Relaxed structures from a DFT study of interstitial O in amorphous In-Ga-Zn oxide (In:Ga:Zn = 10:1:1)

They can include metastable forms and reference structures, such as a clean host or a free molecule. Learned potentials proposed many of the starting structures, and made any amorphous part.

A periodic cell (Ga6In60O106Zn6), relaxed in r2SCAN:
178
Lattice="13.3499 0 0 0 13.3499 0 0 0 13.3499" pbc="T T T"
O 11.004 8.469 0.025
O 3.626 3.491 0.127
O 7.348 3.621 0.085
In 10.36 12.822 0.335
O 9.447 5.818 0.42
O 11.637 11.082 0.456
Zn 0.608 0.487 0.627
In 7.578 1.486 0.609
O 0.392 4.052 0.693
O 6.254 9.737 0.71
In 4.017 1.44 0.927
In 2.248 5.005 0.964
O 0.768 9.144 1.005
In 12.206 2.662 1.052
O 3.989 12.557 1.083
O 1.423 12.178 1.226
O 5.688 5.439 1.428
In 12.777 7.458 1.394
Zn -0.001 10.93 1.525
O 4.188 7.93 1.697
In 10.404 9.519 1.732
O 8.695 10.5 1.746
In 5.7 11.613 1.721
O 7.197 13.114 1.827
O 5.446 2.385 2.203
Ga 9.635 6.14 2.184
O 1.228 6.666 2.178
O 13.22 1.295 2.335
In 6.928 4.132 2.35
In 2.363 8.623 2.282
O 10.187 13.175 2.343
O 10.982 3.359 2.54
O 9.139 7.883 2.541
In 7.293 8.993 2.503
O 7.994 2.294 2.608
O 11.46 6.207 2.585
O 2.862 1.522 2.699
O 3.195 4.91 2.877
O 11.983 8.926 2.955
In 2.813 12.427 3.033
In 4.776 6.426 3.075
O 12.813 11.763 3.245
In 8.612 12.024 3.169
O 8.627 5.096 3.337
In 6.412 0.983 3.521
O 2.89 10.283 3.471
O 6.678 10.742 3.461
In 11.852 0.23 3.564
O 6.492 7.447 3.622
O 4.903 12.752 3.567
In 4.053 3.123 3.657
O 0.662 3.892 3.705
In 9.564 2.691 3.885
In 12.111 4.57 3.866
In 1.238 1.908 3.987
O 5.635 4.596 4.1
In 1.669 5.787 4.124
O 3.012 7.59 4.104
Zn 11.586 7.427 4.262
In 11.893 10.495 4.53
O 9.881 10.929 4.503
In 8.083 6.741 4.79
O 7.635 13.062 4.774
O 10.387 0.996 4.869
O 13.005 6.214 4.945
O 2.116 13.296 4.862
O 5.362 1.956 5.061
Ga 3.291 9.161 5.063
O 13.035 1.157 5.226
In 5.862 11.759 5.198
O 2.787 2.642 5.354
O 10.92 3.723 5.391
O 8.171 2.743 5.511
O 10.102 6.659 5.463
O 8.047 8.714 5.564
O 11.912 8.76 5.799
O 4.779 10.018 5.84
In 6.313 3.651 5.853
Zn 3.844 0.984 5.967
O 2.054 5.416 6.117
O 2.111 9.981 6.24
O 12.773 11.338 6.243
In 8.955 0.519 6.302
O 7.473 5.408 6.393
O 5.034 7.218 6.413
In 9.07 10.445 6.354
In 0.705 12.932 6.363
O 4.563 12.677 6.58
In 11.875 2.159 6.708
In 9.298 4.099 6.684
O 3.743 7.856 6.706
In 6.367 8.913 6.734
Ga 10.686 7.722 6.836
In 0.241 9.491 6.902
O 7.075 10.949 6.931
In 0.178 5.774 6.967
In 2.932 3.818 7.087
O 9.92 12.119 7.34
O 5.018 4.239 7.441
In 3.524 11.062 7.432
O 13.077 3.748 7.511
O 9.934 2.12 7.568
O 7.51 0.451 7.742
O 0.868 7.651 7.797
O 9.844 9.047 7.761
O 12.728 0.497 7.881
O 3.781 1.899 7.929
In 5.975 6.052 7.981
O 11.784 6.747 7.952
O 1.893 12.356 8.11
O 9.398 4.993 8.479
O 6.929 7.982 8.529
In 2.816 7.795 8.608
In 6.738 12.149 8.683
O 7.223 3.051 8.839
O 2.191 4.732 8.812
O 12.922 9.991 8.785
In 11.421 12.021 8.774
In 3.25 0.234 9.199
In 8.592 1.472 9.244
In 5.199 2.899 9.22
O 2.863 9.839 9.172
O 4.715 11.855 9.162
In 0.508 3.676 9.482
O 4.384 6.748 9.485
Ga 0.038 0.774 9.635
In 10.832 5.832 9.617
In 13.035 7.95 9.695
In 9.207 9.259 9.693
Ga 8.223 4.384 9.796
O 6.772 5.466 9.847
O 1.691 1.577 9.87
In 1.09 10.982 9.945
O 7.825 10.845 9.969
O 10.21 0.272 10.059
O 12.454 2.256 10.2
O 12.701 5.377 10.239
O 12.948 12.458 10.233
O 7.283 0.174 10.433
O 1.635 7.316 10.385
O 10.582 10.754 10.371
In 6.402 7.429 10.527
O 10.945 7.858 10.466
O 4.495 1.222 10.575
O 9.138 2.971 10.748
In 2.981 5.583 10.703
Zn 9.034 12.266 10.802
O 4.397 3.938 10.913
In 4.141 10.583 10.879
O 9.33 5.55 11.104
O 2.559 12.019 11.08
O 5.636 9.194 11.312
O 0.188 9.49 11.322
O 1.489 4.072 11.376
Ga 5.794 0.207 11.511
In 10.921 1.736 11.487
O 8.263 8.489 11.451
In 2.842 2.472 11.624
In 11.652 10.017 11.99
O 5.554 11.815 12.034
In 7.219 10.424 12.177
In 13.055 4.879 12.258
O 5.766 6.576 12.298
In 9.715 7.256 12.279
In 1.538 8.145 12.395
O 3.175 9.442 12.502
O 8.902 11.686 12.609
O 11.316 3.602 12.66
In 9.238 4.036 12.662
O 2.846 6.358 12.768
O 13.195 6.856 12.81
In 5.398 4.606 12.877
O 2.293 0.999 13.005
O 5.759 1.259 12.998
Zn 2.659 12.261 13.002
O 9.444 1.343 13.071
In 4.792 8.215 13.136
O 12.124 0.825 13.157

A periodic cell (Ga6In60O106Zn6), relaxed in HSE06:
178
Lattice="13.3499 0 0 0 13.3499 0 0 0 13.3499" pbc="T T T"
O 3.635 3.487 0.118
O 7.362 3.626 0.071
O 9.461 5.85 0.394
O 11.648 11.097 0.447
In 10.348 12.805 0.358
Zn 0.614 0.495 0.649
In 7.588 1.498 0.615
O 0.393 4.035 0.688
O 6.273 9.757 0.717
In 4.026 1.443 0.935
In 2.244 4.987 0.964
O 0.78 9.128 1.028
In 12.204 2.665 1.072
O 4.004 12.553 1.1
O 1.432 12.184 1.241
O 5.693 5.424 1.417
In 12.795 7.45 1.419
Zn 0.009 10.929 1.536
O 4.169 7.907 1.666
In 10.409 9.517 1.691
In 5.725 11.634 1.732
O 8.728 10.525 1.803
O 7.21 13.13 1.848
O 5.454 2.383 2.208
Ga 9.63 6.164 2.164
O 1.23 6.655 2.196
In 6.931 4.136 2.346
In 2.371 8.607 2.293
O 13.218 1.302 2.353
O 10.189 13.188 2.353
O 9.14 7.908 2.479
In 7.313 9.017 2.514
O 7.997 2.311 2.61
O 10.991 3.34 2.568
O 11.455 6.202 2.581
O 2.867 1.56 2.695
O 3.196 4.91 2.868
O 11.96 8.926 2.945
In 4.786 6.429 3.047
In 2.827 12.406 3.039
O 12.752 11.755 3.235
In 8.63 12.045 3.201
O 8.61 5.135 3.308
In 6.413 0.988 3.524
O 2.888 10.267 3.473
O 6.673 10.753 3.461
In 11.855 0.236 3.569
In 4.055 3.127 3.648
O 6.506 7.448 3.588
O 4.908 12.757 3.574
O 0.65 3.883 3.727
In 9.564 2.671 3.894
In 12.105 4.567 3.874
In 1.245 1.903 3.994
O 5.631 4.605 4.081
In 1.672 5.769 4.123
O 3.026 7.581 4.097
Zn 11.582 7.427 4.261
In 11.867 10.492 4.534
O 9.87 10.957 4.563
In 8.068 6.742 4.794
O 7.629 13.073 4.783
O 2.071 13.289 4.82
O 10.374 0.982 4.866
O 13.001 6.204 4.94
O 5.378 1.984 5.048
Ga 3.294 9.148 5.069
O 13.029 1.166 5.24
In 5.862 11.753 5.196
O 2.803 2.636 5.358
O 10.909 3.722 5.394
O 10.088 6.697 5.447
O 8.168 2.767 5.505
O 8.02 8.711 5.567
In 6.314 3.682 5.828
O 11.917 8.766 5.804
O 4.778 10.016 5.844
Zn 3.884 1.006 5.978
O 2.036 5.384 6.109
O 12.82 11.316 6.199
In 8.969 0.494 6.315
O 2.125 9.968 6.25
O 7.473 5.413 6.39
O 5.011 7.221 6.414
In 9.054 10.431 6.381
In 0.697 12.93 6.355
O 4.551 12.669 6.551
In 11.877 2.17 6.715
In 9.293 4.081 6.686
O 3.742 7.841 6.698
In 6.349 8.912 6.73
Ga 10.691 7.728 6.833
In 0.254 9.484 6.891
O 7.069 10.948 6.934
In 0.174 5.768 6.955
In 2.943 3.815 7.084
O 5.026 4.234 7.431
In 3.519 11.074 7.421
O 9.932 12.108 7.351
O 13.039 3.765 7.53
O 9.933 2.099 7.559
O 7.544 0.432 7.766
O 0.877 7.63 7.776
O 9.802 9.016 7.767
O 12.727 0.507 7.887
O 3.803 1.901 7.94
O 11.785 6.745 7.942
In 5.94 6.057 7.979
O 1.909 12.381 8.092
O 9.418 4.957 8.477
O 6.832 7.976 8.514
In 2.809 7.807 8.6
In 6.747 12.14 8.688
O 2.179 4.67 8.813
O 12.991 9.945 8.787
In 11.362 12.137 8.835
O 7.208 3.044 8.889
O 4.721 11.864 9.145
In 3.267 0.239 9.193
In 5.188 2.908 9.23
O 2.883 9.842 9.161
In 8.585 1.485 9.258
In 0.477 3.672 9.491
O 4.34 6.725 9.477
Ga 0.067 0.768 9.636
In 10.835 5.838 9.598
In 13.043 7.969 9.677
In 9.267 9.301 9.714
Ga 8.224 4.394 9.791
O 6.785 5.492 9.825
O 1.712 1.558 9.878
In 1.098 10.971 9.944
O 7.853 10.857 9.96
O 10.196 0.286 10.086
O 12.468 2.224 10.23
O 12.963 12.452 10.212
O 12.661 5.325 10.267
O 7.284 0.177 10.441
O 1.607 7.304 10.369
O 10.966 7.854 10.439
O 10.625 10.773 10.381
In 6.395 7.434 10.518
O 4.497 1.224 10.581
In 2.951 5.564 10.687
O 9.147 2.983 10.756
Zn 8.989 12.307 10.85
O 4.387 3.938 10.912
In 4.143 10.577 10.866
O 9.337 5.569 11.085
O 2.559 11.988 11.087
O 5.651 9.202 11.309
O 0.203 9.493 11.336
O 1.471 4.051 11.37
O 8.275 8.487 11.411
Ga 5.791 0.21 11.515
In 10.923 1.748 11.517
In 2.837 2.473 11.627
In 11.688 10.044 11.994
O 5.557 11.81 12.002
In 9.728 7.275 12.25
In 7.216 10.423 12.164
In 13.051 4.875 12.273
O 5.732 6.588 12.282
In 1.533 8.114 12.387
O 3.182 9.386 12.457
In 9.233 4.081 12.642
O 8.909 11.634 12.623
O 11.294 3.6 12.691
O 2.79 6.309 12.748
O 13.185 6.843 12.843
In 5.385 4.621 12.873
O 2.311 1.003 13.013
O 5.773 1.232 13.019
O 9.419 1.263 13.039
Zn 2.667 12.28 13.01
In 4.813 8.243 13.135
O 12.116 0.844 13.186
O 10.994 8.504 13.327

A periodic cell (Ga6In60O106Zn6, charge -1, net moment 1 μB), relaxed in r2SCAN:
178
Lattice="13.3499 0 0 0 13.3499 0 0 0 13.3499" pbc="T T T"
O 11.016 8.45 0.045
O 7.302 3.688 0.125
O 3.586 3.524 0.178
In 10.384 12.861 0.232
O 11.621 11.072 0.281
O 9.413 5.901 0.411
Zn 0.581 0.502 0.641
In 7.574 1.544 0.621
O 0.337 4.1 0.714
O 6.196 9.798 0.738
In 4.006 1.487 0.966
In 12.145 2.675 0.981
In 2.209 5.05 1.005
O 0.761 9.149 0.991
O 3.985 12.594 1.102
O 1.415 12.186 1.229
In 12.74 7.488 1.388
Zn 13.315 10.939 1.399
O 5.641 5.471 1.454
O 8.661 10.546 1.599
O 4.008 7.957 1.715
In 10.381 9.582 1.684
In 5.708 11.668 1.747
O 7.2 13.161 1.831
Ga 9.597 6.203 2.182
O 10.204 13.178 2.245
O 13.207 1.357 2.291
O 5.417 2.408 2.275
O 1.175 6.678 2.275
In 6.881 4.166 2.39
O 10.964 3.399 2.484
In 2.19 8.641 2.461
In 7.286 9.016 2.459
O 7.975 2.335 2.623
O 11.419 6.223 2.628
O 9.112 7.943 2.553
O 2.877 1.475 2.765
O 3.185 4.912 2.908
O 11.895 8.879 2.88
In 2.838 12.486 3.041
In 4.736 6.473 3.071
O 12.789 11.779 3.14
In 8.662 12.035 3.103
O 8.582 5.172 3.334
In 11.852 0.232 3.478
O 2.939 10.341 3.523
O 6.771 10.768 3.453
In 6.447 1.007 3.563
O 6.444 7.515 3.621
O 4.951 12.748 3.602
O 0.725 3.898 3.733
In 4.066 3.147 3.754
In 12.173 4.563 3.78
In 9.575 2.744 3.864
In 1.245 1.909 3.986
O 5.628 4.625 4.171
In 1.705 5.805 4.192
O 3.161 7.571 4.24
Zn 11.601 7.386 4.29
O 0.725 9.194 4.369
In 12.056 10.411 4.441
O 9.972 10.852 4.361
O 10.401 1.021 4.77
In 7.986 6.743 4.817
O 7.733 13.072 4.751
O 13.021 6.176 4.989
Ga 3.406 9.236 5.002
O 2.21 13.206 4.954
O 13.045 1.102 5.125
O 5.408 1.961 5.13
In 5.984 11.74 5.197
O 11.008 3.735 5.319
O 2.793 2.562 5.405
O 8.238 2.987 5.468
O 9.995 6.499 5.651
O 8.001 8.661 5.668
O 11.791 8.697 5.769
O 4.873 10.02 5.806
Zn 3.917 0.931 6.043
In 6.348 3.665 5.959
O 2.161 5.374 6.149
In 9.095 10.399 6.206
In 9.131 0.46 6.291
O 12.843 11.219 6.297
In 0.699 12.92 6.347
O 7.329 5.539 6.469
O 2.443 9.605 6.544
In 11.898 2.187 6.627
In 9.402 4.346 6.57
In 0.398 9.237 6.623
O 4.787 12.666 6.664
Ga 10.665 7.698 6.901
In 6.359 8.928 6.9
In 0.25 5.684 6.996
O 7.145 10.958 6.951
O 4.75 7.595 7.089
In 2.921 3.706 7.157
O 10.038 12.026 7.186
O 9.965 2.166 7.473
O 13.137 3.7 7.482
O 4.957 4.152 7.491
In 3.615 11.103 7.475
O 7.632 0.485 7.638
O 12.782 0.576 7.717
O 1.032 7.518 7.732
O 9.954 9.159 7.761
O 3.792 1.781 8.02
In 5.758 6.01 7.998
O 11.855 6.775 7.986
O 1.915 12.279 8.061
In 3.006 7.866 8.415
In 11.611 11.375 8.365
O 9.48 5.046 8.454
O 7.229 3.209 8.644
O 13.076 9.779 8.591
In 6.593 12.354 8.565
O 2.147 4.639 8.838
O 7.159 8.313 8.764
In 8.562 1.614 9.142
O 2.963 9.823 9.226
O 4.653 11.93 9.224
In 3.052 0.216 9.331
In 5.303 2.657 9.325
Ga 13.14 0.686 9.53
In 0.469 3.549 9.498
In 8.845 9.389 9.527
O 4.359 6.782 9.615
In 13.141 7.857 9.63
Ga 8.2 4.498 9.689
In 10.857 5.891 9.668
O 6.79 5.62 9.764
O 1.454 1.508 9.873
In 1.123 10.903 9.866
O 12.842 12.274 9.914
O 7.734 11.167 9.956
O 10.023 0.462 10.114
O 6.663 0.787 10.056
O 12.285 2.217 10.102
O 12.713 5.305 10.216
O 10.532 10.64 10.189
O 1.691 7.332 10.356
In 6.356 7.494 10.567
O 11.124 7.844 10.579
Zn 9.288 12.186 10.633
O 8.99 3.1 10.737
In 2.939 5.574 10.671
O 4.173 1.225 10.771
O 4.446 3.94 10.931
In 4.146 10.625 10.915
O 9.278 5.661 11.076
O 2.487 12.024 11.082
O 0.213 9.498 11.252
O 1.448 4.06 11.386
O 5.664 9.28 11.376
Ga 5.654 0.316 11.516
In 10.796 1.854 11.47
O 8.309 8.687 11.49
In 2.78 2.521 11.711
In 11.612 9.867 11.837
O 5.561 11.921 12.039
In 7.232 10.554 12.2
In 13.039 4.918 12.254
In 9.684 7.342 12.251
O 5.819 6.66 12.377
In 1.562 8.164 12.374
O 3.171 9.486 12.497
O 8.881 11.869 12.486
O 11.26 3.689 12.618
In 9.155 4.142 12.639
O 2.85 6.334 12.767
O 13.253 6.867 12.84
In 5.345 4.672 12.881
O 5.743 1.325 13.032
Zn 2.632 12.302 13.011
O 12.112 0.861 13.094
O 2.256 1.027 13.08
O 9.453 1.476 13.132
In 4.76 8.275 13.2

A periodic cell (Ga6In60O106Zn6, charge -1, net moment 1 μB), relaxed in HSE06:
178
Lattice="13.3499 0 0 0 13.3499 0 0 0 13.3499" pbc="T T T"
O 11.014 8.465 0.009
O 7.327 3.691 0.121
O 3.598 3.517 0.172
O 11.631 11.071 0.267
In 10.37 12.843 0.253
O 9.439 5.918 0.388
In 7.585 1.564 0.649
Zn 0.577 0.504 0.658
O 0.338 4.074 0.715
O 6.209 9.831 0.732
In 4.019 1.497 0.984
In 12.134 2.665 1.007
In 2.204 5.02 1.006
O 0.768 9.127 0.991
O 3.997 12.602 1.103
O 1.413 12.178 1.217
O 5.651 5.448 1.447
In 12.752 7.478 1.4
Zn 13.317 10.928 1.415
In 10.391 9.585 1.643
O 3.988 7.908 1.651
O 8.695 10.576 1.665
In 5.718 11.697 1.772
O 7.212 13.18 1.855
Ga 9.6 6.23 2.161
O 13.206 1.353 2.305
O 5.438 2.414 2.286
O 1.173 6.67 2.285
O 10.209 13.17 2.25
In 6.892 4.174 2.404
In 2.215 8.626 2.43
In 7.303 9.062 2.446
O 10.974 3.361 2.535
O 9.111 7.971 2.505
O 11.421 6.206 2.631
O 7.984 2.362 2.654
O 2.896 1.545 2.764
O 3.184 4.912 2.899
O 11.88 8.879 2.868
In 4.734 6.478 3.031
In 2.839 12.458 3.008
O 12.701 11.756 3.129
In 8.678 12.062 3.147
O 8.551 5.252 3.317
O 3.012 10.326 3.43
In 11.85 0.242 3.486
O 6.756 10.787 3.453
In 6.45 1.011 3.567
O 6.426 7.553 3.556
O 4.945 12.77 3.6
In 4.066 3.147 3.751
O 0.735 3.869 3.776
In 12.186 4.535 3.795
In 9.582 2.706 3.916
In 1.253 1.865 4.012
O 5.612 4.657 4.148
In 1.708 5.789 4.182
O 3.164 7.589 4.213
Zn 11.634 7.387 4.275
O 0.685 9.202 4.362
O 9.939 10.868 4.436
In 12.003 10.418 4.458
O 10.329 0.95 4.743
In 7.938 6.804 4.775
O 7.709 13.072 4.776
O 1.978 13.184 4.763
Ga 3.41 9.274 4.95
O 13.023 6.158 4.988
O 12.976 1.155 5.141
O 5.48 2.027 5.125
In 5.966 11.745 5.193
O 11.01 3.741 5.342
O 2.844 2.522 5.45
O 8.275 3.143 5.484
O 9.968 6.546 5.652
O 7.937 8.679 5.67
O 11.8 8.693 5.77
O 4.864 10.023 5.809
In 6.371 3.755 5.926
O 2.153 5.354 6.135
Zn 4.09 1.059 6.164
In 9.05 10.376 6.241
In 9.162 0.374 6.336
O 12.814 11.222 6.306
In 0.664 12.927 6.325
O 2.392 9.73 6.425
In 9.416 4.548 6.481
O 7.306 5.639 6.453
In 0.402 9.251 6.614
O 4.712 12.67 6.592
In 11.889 2.216 6.678
Ga 10.693 7.709 6.909
In 6.322 8.943 6.926
In 0.266 5.688 6.989
O 7.112 10.966 6.968
In 2.958 3.732 7.16
O 4.717 7.622 7.153
O 10.024 11.961 7.242
In 3.588 11.118 7.441
O 9.985 2.008 7.48
O 13.098 3.742 7.524
O 4.982 4.186 7.454
O 7.639 0.448 7.664
O 12.841 0.62 7.718
O 1.057 7.533 7.704
O 9.918 9.121 7.768
In 5.741 6.029 8.009
O 11.873 6.768 7.983
O 1.922 12.316 8.039
O 3.857 1.81 8.079
O 9.537 4.963 8.438
In 11.618 11.337 8.374
In 2.996 7.841 8.48
O 13.088 9.769 8.582
In 6.617 12.338 8.613
O 7.227 3.196 8.694
O 2.156 4.602 8.845
O 7.125 8.357 8.782
In 8.583 1.609 9.134
O 2.949 9.824 9.187
O 4.656 11.913 9.178
In 3.068 0.217 9.328
In 5.338 2.638 9.386
Ga 13.165 0.672 9.528
In 0.469 3.526 9.508
In 8.833 9.381 9.533
O 4.348 6.744 9.644
In 13.137 7.868 9.617
Ga 8.223 4.489 9.672
O 6.849 5.663 9.718
In 10.883 5.857 9.652
O 1.474 1.492 9.875
In 1.13 10.896 9.861
O 12.855 12.255 9.882
O 7.754 11.159 9.974
O 6.653 0.789 10.075
O 12.31 2.177 10.146
O 9.998 0.461 10.16
O 12.7 5.241 10.246
O 10.549 10.602 10.189
O 1.668 7.302 10.336
In 6.364 7.489 10.576
O 11.156 7.802 10.556
O 9.013 3.104 10.741
In 2.93 5.534 10.683
Zn 9.321 12.16 10.659
O 4.163 1.204 10.799
O 4.472 3.926 10.947
In 4.148 10.615 10.884
O 9.303 5.658 11.052
O 2.499 12 11.068
O 0.219 9.486 11.238
O 1.45 4.024 11.386
O 5.673 9.284 11.367
Ga 5.655 0.317 11.539
In 10.796 1.842 11.494
O 8.309 8.654 11.473
In 2.784 2.505 11.725
In 11.635 9.877 11.841
O 5.559 11.91 11.996
In 9.715 7.338 12.216
In 7.228 10.557 12.183
In 13.043 4.894 12.269
O 5.78 6.66 12.366
In 1.553 8.12 12.364
O 3.172 9.424 12.429
O 8.919 11.779 12.501
In 9.161 4.165 12.62
O 11.248 3.671 12.652
O 2.781 6.278 12.748
In 5.351 4.668 12.89
O 13.236 6.843 12.859
Zn 2.635 12.33 13.003
O 12.095 0.863 13.124
O 2.265 1.029 13.098
O 5.761 1.303 13.063
O 9.427 1.41 13.122
In 4.784 8.309 13.185

A periodic cell (Ga6In60O106Zn6, charge -2), relaxed in r2SCAN:
178
Lattice="13.3499 0 0 0 13.3499 0 0 0 13.3499" pbc="T T T"
O 3.571 3.537 0.227
O 7.315 3.739 0.165
O 11.672 11.169 0.24
In 10.369 12.887 0.238
O 9.593 5.946 0.415
Zn 0.546 0.494 0.646
In 7.544 1.596 0.648
O 0.346 4.09 0.676
O 6.171 9.804 0.773
O 0.813 9.14 0.928
In 3.991 1.485 1.011
In 12.127 2.725 1.021
In 2.176 5.096 1.037
O 3.989 12.609 1.134
O 1.401 12.189 1.226
In 12.712 7.555 1.278
Zn 13.315 10.906 1.425
O 5.611 5.464 1.482
In 10.328 9.679 1.522
O 8.614 10.656 1.565
O 3.874 7.895 1.694
In 5.716 11.684 1.78
O 7.197 13.201 1.849
Ga 9.661 6.311 2.202
O 13.188 1.393 2.3
O 5.408 2.411 2.309
O 1.105 6.683 2.296
O 9.111 8.05 2.327
O 10.24 13.204 2.266
In 6.902 4.215 2.428
O 10.93 3.496 2.499
In 7.289 9.032 2.483
In 2.093 8.662 2.558
O 11.943 9.123 2.62
O 7.981 2.369 2.654
O 11.479 6.4 2.7
O 2.853 1.429 2.82
O 3.168 4.907 2.935
In 4.702 6.5 3.074
In 8.679 12.069 3.117
In 2.855 12.476 3.096
O 12.923 11.827 3.194
O 8.59 5.275 3.297
In 11.897 0.215 3.5
O 3.063 10.348 3.455
O 6.8 10.785 3.473
In 6.456 1.033 3.602
O 6.447 7.491 3.595
O 4.988 12.769 3.645
O 0.639 3.983 3.655
In 4.082 3.161 3.798
In 12.087 4.69 3.845
In 1.202 2.043 3.93
In 9.609 2.702 3.889
Zn 12.368 7.678 4.145
O 5.643 4.627 4.204
In 1.704 5.814 4.222
O 3.166 7.581 4.277
O 0.577 8.966 4.364
In 12.077 10.415 4.386
O 9.995 10.897 4.354
O 10.473 0.999 4.826
O 7.767 13.11 4.762
In 7.91 6.655 4.881
Ga 3.405 9.288 4.985
O 13.159 1.072 5.135
O 13.056 6.128 5.106
O 2.413 13.02 5.133
O 5.397 1.963 5.182
In 6.035 11.733 5.219
O 11.04 3.665 5.33
O 2.756 2.538 5.381
O 8.231 3.061 5.439
O 7.969 8.624 5.591
O 11.652 8.691 5.71
O 9.835 6.283 5.796
O 4.886 10.034 5.816
Zn 3.914 0.858 6.04
In 6.335 3.659 6.034
O 2.215 5.322 6.147
In 9.164 10.277 6.175
In 9.183 0.359 6.325
O 12.853 11.205 6.252
In 0.75 12.871 6.34
O 7.186 5.552 6.545
In 0.404 9.194 6.512
O 2.443 9.655 6.526
In 11.915 2.11 6.614
In 9.441 4.286 6.607
Ga 10.668 7.562 6.806
O 4.923 12.659 6.753
In 6.365 8.906 6.887
O 7.213 10.914 6.932
In 0.344 5.618 7.096
O 4.726 7.609 7.106
In 2.889 3.633 7.171
O 10.044 11.936 7.179
O 9.972 2.116 7.466
O 13.2 3.583 7.453
In 3.629 11.123 7.466
O 4.905 4.117 7.568
O 12.695 0.414 7.717
O 7.669 0.458 7.652
O 1.052 7.524 7.7
O 9.9 8.986 7.725
O 11.891 6.709 7.946
O 3.756 1.737 8.021
In 5.686 6.007 8.048
O 1.915 12.263 8.098
In 11.694 11.408 8.293
In 3.001 7.894 8.406
O 9.475 4.944 8.504
O 13.121 9.789 8.518
In 6.572 12.337 8.524
O 7.211 3.205 8.635
O 2.051 4.663 8.795
O 7.113 8.304 8.772
In 8.544 1.622 9.15
O 2.992 9.831 9.229
In 5.28 2.644 9.335
O 4.648 11.939 9.259
In 3.034 0.201 9.377
Ga 13.096 0.631 9.533
In 0.44 3.472 9.504
In 8.841 9.366 9.476
In 10.848 5.886 9.633
O 4.319 6.785 9.637
In 13.111 7.904 9.573
Ga 8.163 4.491 9.723
O 1.402 1.466 9.838
O 6.749 5.605 9.811
In 1.155 10.89 9.847
O 7.724 11.155 9.93
O 6.624 0.816 10.046
O 12.839 12.226 9.972
O 9.99 0.472 10.132
O 12.235 2.158 10.088
O 10.544 10.632 10.073
O 12.66 5.191 10.202
O 1.64 7.33 10.332
O 11.123 7.82 10.495
In 2.883 5.57 10.649
In 6.366 7.501 10.602
Zn 9.296 12.158 10.56
O 4.148 1.236 10.796
O 8.928 3.097 10.791
O 4.414 3.948 10.944
In 4.169 10.637 10.927
O 9.261 5.68 11.077
O 2.495 12.027 11.103
O 0.206 9.511 11.214
O 1.437 4.023 11.358
O 5.682 9.295 11.409
Ga 5.649 0.338 11.528
In 10.758 1.866 11.492
O 8.311 8.672 11.455
In 2.797 2.545 11.773
In 11.63 10.032 11.768
O 5.602 11.944 12.062
In 13.027 4.897 12.23
In 9.745 7.372 12.204
In 7.26 10.554 12.196
In 1.559 8.166 12.349
O 5.791 6.686 12.412
O 9.016 11.735 12.425
O 3.175 9.484 12.459
O 11.233 3.679 12.63
In 9.155 4.214 12.661
O 2.8 6.304 12.74
O 13.227 6.857 12.777
In 5.306 4.703 12.905
O 5.721 1.367 13.039
Zn 2.622 12.307 13.036
O 12.095 0.911 13.123
O 2.247 1.038 13.111
O 9.399 1.419 13.128
In 4.743 8.311 13.246
O 11.05 8.567 13.259
